Relaxed crystal structures

Hf16Ti16C31S (P4/mmm), no spin, relaxed in r2SCAN:
{"group": "P4/mmm", "cell": {"a": 9.065, "c": 9.006}, "sites": [["S", "1a", 0, 0, 0], ["C", "1b", 0, 0, 0.5], ["C", "1c", 0.5, 0.5, 0], ["C", "1d", 0.5, 0.5, 0.5], ["C", "2f", 0, 0.5, 0], ["C", "2e", 0, 0.5, 0.5], ["C", "4j", 0.2503, 0.2503, 0], ["C", "4k", 0.2504, 0.2504, 0.5], ["C", "8s", 0.2509, 0, 0.251], ["C", "8t", 0.2505, 0.5, 0.2505], ["Hf", "4l", 0.2636, 0, 0], ["Hf", "4m", 0.2522, 0, 0.5], ["Hf", "4n", 0.2521, 0.5, 0], ["Hf", "4o", 0.2508, 0.5, 0.5], ["Ti", "2g", 0, 0, 0.2656], ["Ti", "2h", 0.5, 0.5, 0.2509], ["Ti", "4i", 0, 0.5, 0.2531], ["Ti", "8r", 0.251, 0.251, 0.2512]]}

Hf16Ti16BC31 (P4/mmm), no spin, relaxed in r2SCAN:
{"group": "P4/mmm", "cell": {"a": 9.027, "c": 8.986}, "sites": [["B", "1a", 0, 0, 0], ["C", "1b", 0, 0, 0.5], ["C", "1c", 0.5, 0.5, 0], ["C", "1d", 0.5, 0.5, 0.5], ["C", "2f", 0, 0.5, 0], ["C", "2e", 0, 0.5, 0.5], ["C", "4j", 0.2507, 0.2507, 0], ["C", "4k", 0.2502, 0.2502, 0.5], ["C", "8s", 0.251, 0, 0.2504], ["C", "8t", 0.2503, 0.5, 0.2502], ["Hf", "4l", 0.254, 0, 0], ["Hf", "4m", 0.2504, 0, 0.5], ["Hf", "4n", 0.2508, 0.5, 0], ["Hf", "4o", 0.2502, 0.5, 0.5], ["Ti", "2g", 0, 0, 0.2529], ["Ti", "2h", 0.5, 0.5, 0.2503], ["Ti", "4i", 0, 0.5, 0.2513], ["Ti", "8r", 0.25, 0.25, 0.2499]]}

TaNb2C3 (C2/m), relaxed in PBEsol:
{"group": "C2/m", "cell": {"a": 5.445, "b": 9.433, "c": 5.448, "beta": 109.48}, "sites": [["Ta", "4g", 0, 0.3338, 0], ["Nb", "2a", 0, 0, 0], ["Nb", "2d", 0, 0.5, 0.5], ["Nb", "4h", 0, 0.1655, 0.5], ["C", "4i", 0.2527, 0, 0.7523], ["C", "8j", 0.2499, 0.3321, 0.7524]]}
